Relaxed surfaces of Ti2WO6 (P-31m)

Miller indices refer to the conventional cell with roughly a = 5.0 Å, c = 4.5 Å. A slab's termination, or an adsorbate's site, needn't be the most stable one. Unless it was free, the lattice is the bulk crystal's, which may come from another functional.

A (10-11) slab with H added as an adsorbate (1 H, 18 O, 6 Ti and 3 W atoms, net moment 7 μB), relaxed in r2SCAN+U with the first 9 atoms held:
28
Lattice="4.9982 0 0 -2.4968 6.1664 0 0 0 23.4128" pbc="T T F"
O 1.446 4.221 6.174
O 3.416 0.69 6.492
Ti 0.123 5.26 6.963
O -0.862 3.34 7.054
O -1.686 5.847 7.334
W -0.106 1.505 7.397
Ti 2.483 4.003 7.629
O 1.652 2.316 8.165
O 0.87 4.928 8.58
O 4.133 1.358 9.244
O 3.294 3.886 9.595
Ti 2.465 2.226 9.959
O 1.601 0.375 10.24
W -0.044 4.709 10.448
O 0.799 2.872 10.693
Ti -0.031 1.054 10.974
O 1.576 5.546 11.315
O 3.273 1.916 11.691
O -0.911 4.445 12.316
O 0.759 0.874 12.784
Ti 2.421 5.289 13.16
W 2.534 1.587 13.531
O 1.584 3.509 13.588
Ti -0.193 4.074 13.939
O 0.7 5.99 13.944
O 3.974 2.527 14.445
O -1.53 5.149 14.982
H 2.957 4.652 15.626

A (10-11) slab with H added as an adsorbate (1 H, 18 O, 6 Ti and 3 W atoms, net moment 7 μB), relaxed in r2SCAN+U with the first 9 atoms held:
28
Lattice="4.9982 0 0 -2.4968 6.1664 0 0 0 23.4128" pbc="T T F"
O 1.446 4.221 6.174
O 3.416 0.69 6.492
Ti 0.123 5.26 6.963
O -0.862 3.34 7.054
O -1.686 5.847 7.334
W -0.106 1.505 7.397
Ti 2.483 4.003 7.629
O 1.652 2.316 8.165
O 0.87 4.928 8.58
O 4.13 1.352 9.228
O 3.303 3.884 9.601
Ti 2.466 2.224 9.95
O 1.615 0.36 10.24
W -0.034 4.713 10.462
O 0.802 2.875 10.685
Ti -0.049 1.053 10.969
O 1.58 5.542 11.39
O 3.296 1.898 11.659
O -0.892 4.474 12.378
O 0.722 0.929 12.729
Ti 2.57 5.365 13.201
W 2.495 1.798 13.511
O 1.594 3.636 13.555
Ti -0.183 4.049 14.052
O 0.915 6.08 14.182
O -0.908 2.537 14.577
O -1.503 5.213 14.743
H 3.786 0.163 15.039

A (10-11) slab with H added as an adsorbate (1 H, 18 O, 6 Ti and 3 W atoms, net moment 7 μB), relaxed in r2SCAN+U with the first 9 atoms held:
28
Lattice="4.9982 0 0 -2.4968 6.1664 0 0 0 23.4128" pbc="T T F"
O 1.446 4.221 6.174
O 3.416 0.69 6.492
Ti 0.123 5.26 6.963
O -0.862 3.34 7.054
O -1.686 5.847 7.334
W -0.106 1.505 7.397
Ti 2.483 4.003 7.629
O 1.652 2.316 8.165
O 0.87 4.928 8.58
O 4.125 1.352 9.225
O 3.308 3.885 9.593
Ti 2.461 2.233 9.967
O 1.611 0.369 10.235
W -0.047 4.712 10.464
O 0.803 2.872 10.703
Ti -0.052 1.049 10.93
O 1.604 5.519 11.357
O 3.296 1.899 11.658
O -0.939 4.449 12.344
O 0.737 0.921 12.725
Ti 2.481 5.49 13.223
W 2.606 1.549 13.539
O 1.692 3.461 13.895
Ti -0.243 4.072 13.997
O 0.85 5.859 13.992
O -0.874 2.478 14.497
H 2.212 3.75 14.678
O -1.545 5.124 14.763

A (10-11) slab with H added as an adsorbate (1 H, 18 O, 6 Ti and 3 W atoms, net moment 7 μB), relaxed in r2SCAN+U with the first 9 atoms held:
28
Lattice="4.9982 0 0 -2.4968 6.1664 0 0 0 23.4128" pbc="T T F"
O 1.446 4.221 6.174
O 3.416 0.69 6.492
Ti 0.123 5.26 6.963
O -0.862 3.34 7.054
O -1.686 5.847 7.334
W -0.106 1.505 7.397
Ti 2.483 4.003 7.629
O 1.652 2.316 8.165
O 0.87 4.928 8.58
O 4.139 1.34 9.238
O 3.249 3.861 9.595
Ti 2.446 2.256 9.956
O 1.596 0.38 10.209
W -0.012 4.682 10.467
O 0.841 2.794 10.799
Ti 0.017 1.031 10.864
O 1.733 5.477 11.433
O 3.289 1.806 11.718
O -0.907 4.379 12.416
O 0.851 0.898 12.835
Ti 2.538 5.463 13.139
W 2.699 1.514 13.535
O 1.686 3.408 13.939
O 0.863 5.867 13.966
Ti -0.239 4.079 14.058
O 4.006 2.415 14.57
H 2.231 3.748 14.687
O -1.534 5.045 14.817

A (10-11) slab with H added as an adsorbate (1 H, 18 O, 6 Ti and 3 W atoms, net moment 5 μB), relaxed in r2SCAN+U with the first 9 atoms held:
28
Lattice="4.9982 0 0 -2.4968 6.1664 0 0 0 23.4128" pbc="T T F"
O 1.446 4.221 6.174
O 3.416 0.69 6.492
Ti 0.123 5.26 6.963
O -0.862 3.34 7.054
O -1.686 5.847 7.334
W -0.106 1.505 7.397
Ti 2.483 4.003 7.629
O 1.652 2.316 8.165
O 0.87 4.928 8.58
O 4.136 1.356 9.232
O 3.296 3.898 9.592
Ti 2.425 2.242 9.995
O 1.6 0.397 10.252
W -0.076 4.736 10.444
O 0.782 2.901 10.696
Ti -0.112 1.073 10.948
O 1.589 5.542 11.332
O 3.302 1.907 11.637
O -1.009 4.507 12.312
O 0.773 0.93 12.809
Ti 2.335 5.359 13.259
O 1.52 3.561 13.509
W 2.354 1.696 13.691
Ti -0.274 4.177 13.915
O 0.688 6.011 13.883
O 3.86 2.49 14.309
O -1.631 5.084 14.726
H 1.629 1.564 15.215

A (10-11) slab with H added as an adsorbate (1 H, 18 O, 6 Ti and 3 W atoms, net moment 7 μB), relaxed in r2SCAN+U with the first 9 atoms held:
28
Lattice="4.9982 0 0 -2.4968 6.1664 0 0 0 23.4128" pbc="T T F"
O 1.446 4.221 6.174
O 3.416 0.69 6.492
Ti 0.123 5.26 6.963
O -0.862 3.34 7.054
O -1.686 5.847 7.334
W -0.106 1.505 7.397
Ti 2.483 4.003 7.629
O 1.652 2.316 8.165
O 0.87 4.928 8.58
O 4.136 1.354 9.237
O 3.309 3.89 9.588
Ti 2.488 2.217 9.952
O 1.617 0.379 10.237
W -0.053 4.716 10.452
O 0.81 2.878 10.697
Ti -0.013 1.092 10.978
O 1.601 5.534 11.347
O 3.302 1.907 11.662
O -0.925 4.472 12.334
O 0.726 0.865 12.756
Ti 2.35 5.392 13.155
W 2.541 1.685 13.534
O 1.644 3.579 13.574
Ti -0.149 4.067 13.931
O 0.815 5.953 13.974
O -0.92 2.588 14.54
O -1.521 5.223 14.871
H 2.97 4.688 15.491

A (10-11) slab with H added as an adsorbate (1 H, 18 O, 6 Ti and 3 W atoms, net moment 7 μB), relaxed in r2SCAN+U with the first 9 atoms held:
28
Lattice="4.9982 0 0 -2.4968 6.1664 0 0 0 23.4128" pbc="T T F"
O 1.446 4.221 6.174
O 3.416 0.69 6.492
Ti 0.123 5.26 6.963
O -0.862 3.34 7.054
O -1.686 5.847 7.334
W -0.106 1.505 7.397
Ti 2.483 4.003 7.629
O 1.652 2.316 8.165
O 0.87 4.928 8.58
O 4.136 1.356 9.24
O 3.303 3.892 9.591
Ti 2.461 2.233 9.961
O 1.619 0.382 10.266
W -0.045 4.711 10.449
O 0.804 2.882 10.687
Ti -0.051 1.036 10.973
O 1.6 5.531 11.328
O 3.306 1.936 11.664
O -0.935 4.519 12.332
O 0.654 0.914 12.808
Ti 2.398 5.314 13.25
W 2.477 1.692 13.487
O 1.581 3.57 13.535
Ti -0.166 4.28 13.952
O 0.805 5.994 13.951
H -0.135 1.825 14.052
O -0.775 2.463 14.434
O -1.566 5.11 14.76

A (10-11) slab with H added as an adsorbate (1 H, 18 O, 6 Ti and 3 W atoms, net moment 7 μB), relaxed in r2SCAN+U with the first 9 atoms held:
28
Lattice="4.9982 0 0 -2.4968 6.1664 0 0 0 23.4128" pbc="T T F"
O 1.446 4.221 6.174
O 3.416 0.69 6.492
Ti 0.123 5.26 6.963
O -0.862 3.34 7.054
O -1.686 5.847 7.334
W -0.106 1.505 7.397
Ti 2.483 4.003 7.629
O 1.652 2.316 8.165
O 0.87 4.928 8.58
O 4.173 1.333 9.258
O 3.252 3.856 9.585
Ti 2.463 2.243 9.925
O 1.63 0.383 10.228
W -0.015 4.671 10.473
O 0.865 2.784 10.795
Ti 0.058 1.023 10.908
O 1.723 5.49 11.412
O 3.326 1.839 11.728
O -0.922 4.399 12.4
O 0.813 0.837 12.884
Ti 2.372 5.365 13.159
W 2.57 1.66 13.444
O 1.626 3.53 13.626
O 0.786 5.93 13.946
Ti -0.157 4.043 13.967
O 3.941 2.53 14.522
O -1.507 5.158 14.946
H 2.968 4.619 15.548

A (10-11) slab (18 O, 6 Ti and 3 W atoms, net moment 6 μB), relaxed in r2SCAN+U with the first 9 atoms held:
27
Lattice="4.9982 0 0 -2.4968 6.1664 0 0 0 23.4128" pbc="T T F"
O 1.446 4.221 6.174
O 3.416 0.69 6.492
Ti 0.123 5.26 6.963
O -0.862 3.34 7.054
O -1.686 5.847 7.334
W -0.106 1.505 7.397
Ti 2.483 4.003 7.629
O 1.652 2.316 8.165
O 0.87 4.928 8.58
O 4.13 1.36 9.236
O 3.3 3.885 9.598
Ti 2.453 2.233 9.958
O 1.61 0.371 10.23
W -0.045 4.708 10.458
O 0.796 2.879 10.684
Ti -0.045 1.017 10.955
O 1.608 5.532 11.316
O 3.274 1.891 11.677
O -0.96 4.489 12.334
O 0.754 0.934 12.749
Ti 2.425 5.416 13.287
W 2.512 1.747 13.517
O 1.595 3.57 13.581
O 0.771 6.077 13.86
Ti -0.214 4.157 13.951
O -1.009 2.56 14.421
O -1.536 5.195 14.743
